Relaxed surfaces of Nb3Ni3C (Fd-3m)

Miller indices refer to the conventional cell with roughly a = 11.4 Å. A slab's termination, or an adsorbate's site, needn't be the most stable one. Unless it was free, the lattice is the bulk crystal's, which may come from another functional.

A (110) slab (12 C, 36 Nb and 36 Ni atoms), relaxed in RPBE with the first 42 atoms held:
84
Lattice="8.0966 0 0 0 11.4503 0 0 0 25.6038" pbc="T T F"
C 0 0 6.122
C 4.048 0 6.122
Nb 2.024 0.74 6.282
Ni 0.66 3.396 6.298
Ni 3.388 3.396 6.298
Nb 6.072 3.877 6.289
Ni 0 5.725 6.313
Ni 4.048 5.725 6.313
Nb 2.024 7.574 6.289
Ni 4.709 8.054 6.298
Ni 7.436 8.054 6.298
Nb 6.072 10.71 6.282
Ni 2.024 5.195 7.494
Ni 6.072 6.255 7.494
Nb 4.49 1.411 7.705
Nb 7.654 1.411 7.705
Nb 0.442 10.039 7.705
Nb 3.606 10.039 7.705
C 6.072 2.86 8.113
C 2.024 8.59 8.113
Ni 2.024 2.848 8.192
Ni 6.072 8.603 8.192
Nb 4.468 4.284 8.603
Nb 7.677 4.284 8.603
Nb 0.419 7.166 8.603
Nb 3.629 7.166 8.603
Ni 2.024 0.5 8.873
Ni 6.072 10.951 8.873
Ni 0 0 10.188
Ni 4.048 0 10.188
Nb 6.072 2.083 10.188
Ni 0.703 2.365 10.188
Ni 3.345 2.365 10.188
Nb 2.024 4.946 10.188
C 0 5.725 10.188
C 4.048 5.725 10.188
Nb 6.072 6.505 10.188
Ni 4.751 9.085 10.188
Ni 7.393 9.085 10.188
Nb 2.024 9.367 10.188
Ni 2.024 0.497 11.509
Ni 6.072 10.953 11.509
Nb 4.483 4.277 11.772
Nb 7.662 4.277 11.772
Nb 0.435 7.174 11.772
Nb 3.614 7.174 11.772
Ni 2.024 2.85 12.175
C 6.072 2.867 12.224
C 2.024 8.584 12.224
Ni 6.072 8.6 12.175
Nb 4.531 1.413 12.683
Nb 7.613 1.413 12.683
Nb 0.483 10.038 12.683
Nb 3.565 10.038 12.683
Ni 2.024 5.219 12.893
Ni 6.072 6.232 12.893
Ni 0.727 3.355 14.204
Ni 3.321 3.355 14.204
Nb 6.072 3.749 14.248
Ni 0 5.725 14.181
Ni 4.048 5.725 14.181
Nb 2.024 7.701 14.248
Ni 4.775 8.096 14.204
Ni 7.37 8.096 14.204
C 0 0 14.278
C 4.048 0 14.278
Nb 2.024 0.831 14.284
Nb 6.072 10.619 14.284
Ni 2.024 5.215 15.592
Ni 6.072 6.235 15.592
Nb 4.605 1.482 15.77
Nb 7.54 1.482 15.77
Nb 0.557 9.968 15.77
Nb 3.492 9.968 15.77
Ni 2.024 2.808 16.242
Ni 6.072 8.643 16.242
C 6.072 2.982 16.449
Nb 4.338 4.27 16.416
Nb 7.807 4.27 16.416
Nb 0.29 7.181 16.416
Nb 3.759 7.181 16.416
C 2.024 8.469 16.449
Ni 2.024 0.5 16.797
Ni 6.072 10.95 16.797

A (110) slab (12 C, 36 Nb and 36 Ni atoms), relaxed in RPBE with the first 44 atoms held:
84
Lattice="8.0966 0 0 0 11.4503 0 0 0 25.6038" pbc="T T F"
Ni 2.024 0.503 6.309
Ni 6.072 10.947 6.309
C 6.072 2.974 6.649
C 2.024 8.476 6.649
Nb 4.346 4.27 6.68
Nb 7.799 4.27 6.68
Nb 0.298 7.181 6.68
Nb 3.751 7.181 6.68
Ni 2.024 2.81 6.863
Ni 6.072 8.64 6.863
Nb 4.603 1.48 7.338
Nb 7.542 1.48 7.338
Nb 0.555 9.97 7.338
Nb 3.493 9.97 7.338
Ni 2.024 5.221 7.497
Ni 6.072 6.229 7.497
C 0 0 8.837
C 4.048 0 8.837
Nb 2.024 0.819 8.82
Nb 6.072 10.631 8.82
Ni 0.72 3.357 8.887
Ni 3.328 3.357 8.887
Nb 6.072 3.729 8.858
Ni 0 5.725 8.914
Ni 4.048 5.725 8.914
Nb 2.024 7.721 8.858
Ni 4.769 8.093 8.887
Ni 7.376 8.093 8.887
Ni 2.024 5.228 10.188
Ni 6.072 6.222 10.188
Nb 4.509 1.431 10.431
Nb 7.636 1.431 10.431
Nb 0.461 10.019 10.431
Nb 3.587 10.019 10.431
Ni 2.024 2.863 10.891
C 6.072 2.863 10.891
C 2.024 8.588 10.891
Ni 6.072 8.588 10.891
Nb 4.509 4.294 11.352
Nb 7.636 4.294 11.352
Nb 0.461 7.156 11.352
Nb 3.587 7.156 11.352
Ni 2.024 0.497 11.595
Ni 6.072 10.953 11.595
Ni 0 0 12.901
Ni 4.048 0 12.901
Ni 0.687 2.352 12.899
Ni 3.362 2.352 12.899
Nb 2.024 4.896 12.871
C 0 5.725 12.914
C 4.048 5.725 12.914
Nb 6.072 6.555 12.871
Ni 4.735 9.099 12.899
Ni 7.41 9.099 12.899
Nb 6.072 2.103 12.963
Nb 2.024 9.347 12.963
Ni 2.024 0.495 14.228
Ni 6.072 10.956 14.228
Nb 4.455 4.287 14.497
Nb 7.69 4.287 14.497
Nb 0.407 7.163 14.497
Nb 3.641 7.163 14.497
Ni 2.024 2.842 14.894
Ni 6.072 8.609 14.894
C 6.072 2.874 15.013
C 2.024 8.576 15.013
Nb 4.489 1.411 15.408
Nb 7.656 1.411 15.408
Nb 0.441 10.039 15.408
Nb 3.607 10.039 15.408
Ni 2.024 5.194 15.587
Ni 6.072 6.257 15.587
Nb 2.024 0.74 16.823
Ni 0.672 3.398 16.798
Ni 3.377 3.398 16.798
Nb 6.072 3.891 16.816
Ni 0 5.725 16.783
Ni 4.048 5.725 16.783
Nb 2.024 7.559 16.816
Ni 4.72 8.052 16.798
Ni 7.425 8.052 16.798
Nb 6.072 10.711 16.823
C 0 0 16.988
C 4.048 0 16.988

A (110) slab with H added as an adsorbate (12 C, 1 H, 36 Nb and 36 Ni atoms), relaxed in RPBE with the first 42 atoms held:
85
Lattice="8.0966 0 0 0 11.4503 0 0 0 25.6038" pbc="T T F"
C 0 0 6.122
C 4.048 0 6.122
Nb 2.024 0.74 6.282
Ni 0.66 3.396 6.298
Ni 3.388 3.396 6.298
Nb 6.072 3.877 6.289
Ni 0 5.725 6.313
Ni 4.048 5.725 6.313
Nb 2.024 7.574 6.289
Ni 4.709 8.054 6.298
Ni 7.436 8.054 6.298
Nb 6.072 10.71 6.282
Ni 2.024 5.195 7.494
Ni 6.072 6.255 7.494
Nb 4.49 1.411 7.705
Nb 7.654 1.411 7.705
Nb 0.442 10.039 7.705
Nb 3.606 10.039 7.705
C 6.072 2.86 8.113
C 2.024 8.59 8.113
Ni 2.024 2.848 8.192
Ni 6.072 8.603 8.192
Nb 4.468 4.284 8.603
Nb 7.677 4.284 8.603
Nb 0.419 7.166 8.603
Nb 3.629 7.166 8.603
Ni 2.024 0.5 8.873
Ni 6.072 10.951 8.873
Ni 0 0 10.188
Ni 4.048 0 10.188
Nb 6.072 2.083 10.188
Ni 0.703 2.365 10.188
Ni 3.345 2.365 10.188
Nb 2.024 4.946 10.188
C 0 5.725 10.188
C 4.048 5.725 10.188
Nb 6.072 6.505 10.188
Ni 4.751 9.085 10.188
Ni 7.393 9.085 10.188
Nb 2.024 9.367 10.188
Ni 2.024 0.497 11.509
Ni 6.072 10.953 11.509
Nb 4.483 4.276 11.768
Nb 7.661 4.278 11.771
Nb 0.436 7.172 11.771
Nb 3.614 7.174 11.768
Ni 2.022 2.849 12.177
C 6.071 2.865 12.221
C 2.026 8.585 12.221
Ni 6.075 8.601 12.177
Nb 4.53 1.413 12.685
Nb 7.611 1.409 12.69
Nb 0.485 10.042 12.69
Nb 3.567 10.037 12.685
Ni 2.015 5.217 12.892
Ni 6.081 6.233 12.892
Ni 0.72 3.35 14.208
Ni 3.323 3.355 14.201
Nb 6.078 3.745 14.24
Ni 0 5.725 14.195
Ni 4.048 5.725 14.159
Nb 2.018 7.705 14.24
Ni 4.773 8.095 14.201
Ni 7.377 8.101 14.208
C 0 0 14.288
C 4.048 0 14.284
Nb 2.031 0.83 14.286
Nb 6.066 10.62 14.286
Ni 2.031 5.214 15.556
Ni 6.066 6.237 15.556
Nb 4.636 1.486 15.762
Nb 7.57 1.487 15.786
Nb 0.526 9.963 15.786
Nb 3.46 9.965 15.762
Ni 2.02 2.815 16.237
Ni 6.077 8.636 16.237
C 6.105 2.995 16.433
Nb 4.353 4.269 16.403
Nb 3.744 7.182 16.403
C 1.992 8.455 16.433
Nb 7.806 4.334 16.495
Nb 0.29 7.116 16.495
Ni 1.996 0.509 16.795
Ni 6.101 10.942 16.795
H 0 5.725 17.85

A (110) slab with H added as an adsorbate (12 C, 1 H, 36 Nb and 36 Ni atoms), relaxed in RPBE with the first 42 atoms held:
85
Lattice="8.0966 0 0 0 11.4503 0 0 0 25.6038" pbc="T T F"
C 0 0 6.122
C 4.048 0 6.122
Nb 2.024 0.74 6.282
Ni 0.66 3.396 6.298
Ni 3.388 3.396 6.298
Nb 6.072 3.877 6.289
Ni 0 5.725 6.313
Ni 4.048 5.725 6.313
Nb 2.024 7.574 6.289
Ni 4.709 8.054 6.298
Ni 7.436 8.054 6.298
Nb 6.072 10.71 6.282
Ni 2.024 5.195 7.494
Ni 6.072 6.255 7.494
Nb 4.49 1.411 7.705
Nb 7.654 1.411 7.705
Nb 0.442 10.039 7.705
Nb 3.606 10.039 7.705
C 6.072 2.86 8.113
C 2.024 8.59 8.113
Ni 2.024 2.848 8.192
Ni 6.072 8.603 8.192
Nb 4.468 4.284 8.603
Nb 7.677 4.284 8.603
Nb 0.419 7.166 8.603
Nb 3.629 7.166 8.603
Ni 2.024 0.5 8.873
Ni 6.072 10.951 8.873
Ni 0 0 10.188
Ni 4.048 0 10.188
Nb 6.072 2.083 10.188
Ni 0.703 2.365 10.188
Ni 3.345 2.365 10.188
Nb 2.024 4.946 10.188
C 0 5.725 10.188
C 4.048 5.725 10.188
Nb 6.072 6.505 10.188
Ni 4.751 9.085 10.188
Ni 7.393 9.085 10.188
Nb 2.024 9.367 10.188
Ni 2.024 0.497 11.509
Ni 6.072 10.953 11.509
Nb 4.466 4.274 11.791
Nb 7.662 4.269 11.765
Nb 0.432 7.173 11.772
Nb 3.608 7.172 11.768
Ni 2.023 2.846 12.176
C 6.067 2.869 12.222
C 2.02 8.585 12.222
Ni 6.07 8.599 12.175
Nb 4.534 1.412 12.682
Nb 7.603 1.411 12.705
Nb 0.486 10.042 12.682
Nb 3.569 10.035 12.677
Ni 2.014 5.219 12.896
Ni 6.073 6.232 12.893
Ni 3.306 3.339 14.233
Ni 0.736 3.351 14.215
Nb 6.075 3.762 14.242
Ni 4.038 5.722 14.176
Ni 8.087 5.723 14.185
Nb 2.024 7.709 14.248
Ni 4.774 8.089 14.202
Ni 7.371 8.095 14.202
C 0.002 0.008 14.293
Nb 2.031 0.82 14.266
Nb 6.078 10.609 14.277
C 4.057 11.44 14.269
Ni 2.023 5.229 15.586
Ni 6.057 6.253 15.59
Nb 4.619 1.471 15.758
Nb 7.58 1.502 15.814
Nb 0.554 9.967 15.774
Nb 3.488 9.972 15.771
Ni 6.074 8.649 16.242
Ni 2.051 2.813 16.303
C 6.054 2.977 16.434
Nb 7.802 4.242 16.43
Nb 4.356 4.298 16.398
Nb 0.292 7.155 16.406
Nb 3.75 7.207 16.431
C 2.01 8.472 16.453
Ni 2.09 0.471 16.79
Ni 6.101 10.962 16.783
H 0.636 2.543 17.217

A (110) slab with H added as an adsorbate (12 C, 1 H, 36 Nb and 36 Ni atoms), relaxed in RPBE with the first 44 atoms held:
85
Lattice="8.0966 0 0 0 11.4503 0 0 0 25.6038" pbc="T T F"
Ni 2.024 0.503 6.309
Ni 6.072 10.947 6.309
C 6.072 2.974 6.649
C 2.024 8.476 6.649
Nb 4.346 4.27 6.68
Nb 7.799 4.27 6.68
Nb 0.298 7.181 6.68
Nb 3.751 7.181 6.68
Ni 2.024 2.81 6.863
Ni 6.072 8.64 6.863
Nb 4.603 1.48 7.338
Nb 7.542 1.48 7.338
Nb 0.555 9.97 7.338
Nb 3.493 9.97 7.338
Ni 2.024 5.221 7.497
Ni 6.072 6.229 7.497
C 0 0 8.837
C 4.048 0 8.837
Nb 2.024 0.819 8.82
Nb 6.072 10.631 8.82
Ni 0.72 3.357 8.887
Ni 3.328 3.357 8.887
Nb 6.072 3.729 8.858
Ni 0 5.725 8.914
Ni 4.048 5.725 8.914
Nb 2.024 7.721 8.858
Ni 4.769 8.093 8.887
Ni 7.376 8.093 8.887
Ni 2.024 5.228 10.188
Ni 6.072 6.222 10.188
Nb 4.509 1.431 10.431
Nb 7.636 1.431 10.431
Nb 0.461 10.019 10.431
Nb 3.587 10.019 10.431
Ni 2.024 2.863 10.891
C 6.072 2.863 10.891
C 2.024 8.588 10.891
Ni 6.072 8.588 10.891
Nb 4.509 4.294 11.352
Nb 7.636 4.294 11.352
Nb 0.461 7.156 11.352
Nb 3.587 7.156 11.352
Ni 2.024 0.497 11.595
Ni 6.072 10.953 11.595
Ni 0 0 12.899
Ni 4.048 0 12.903
Ni 0.684 2.354 12.899
Ni 3.357 2.352 12.897
Nb 2.024 4.906 12.877
C 0 5.725 12.918
C 4.049 5.725 12.921
Nb 6.073 6.545 12.877
Ni 4.739 9.098 12.897
Ni 7.412 9.095 12.9
Nb 6.061 2.103 12.963
Nb 2.036 9.347 12.963
Ni 2.036 0.502 14.217
Ni 6.06 10.947 14.216
Nb 4.445 4.275 14.506
Nb 7.678 4.285 14.501
Nb 0.418 7.165 14.501
Nb 3.652 7.175 14.506
Ni 2.029 2.843 14.893
Ni 6.067 8.607 14.893
C 6.055 2.864 15.019
C 2.042 8.586 15.018
Nb 4.489 1.396 15.422
Nb 7.648 1.41 15.367
Nb 0.449 10.04 15.37
Nb 3.607 10.054 15.425
Ni 2.023 5.192 15.594
Ni 6.074 6.259 15.594
Nb 1.963 0.757 16.786
Ni 0.67 3.393 16.793
Ni 3.374 3.398 16.814
Nb 6.076 3.902 16.821
Ni 0 5.725 16.789
Ni 4.048 5.725 16.783
Nb 2.021 7.551 16.821
Ni 4.722 8.052 16.814
Ni 7.427 8.057 16.793
Nb 6.132 10.695 16.786
C 0 0 16.986
C 4.048 0.002 17.121
H 4.045 0.002 18.237
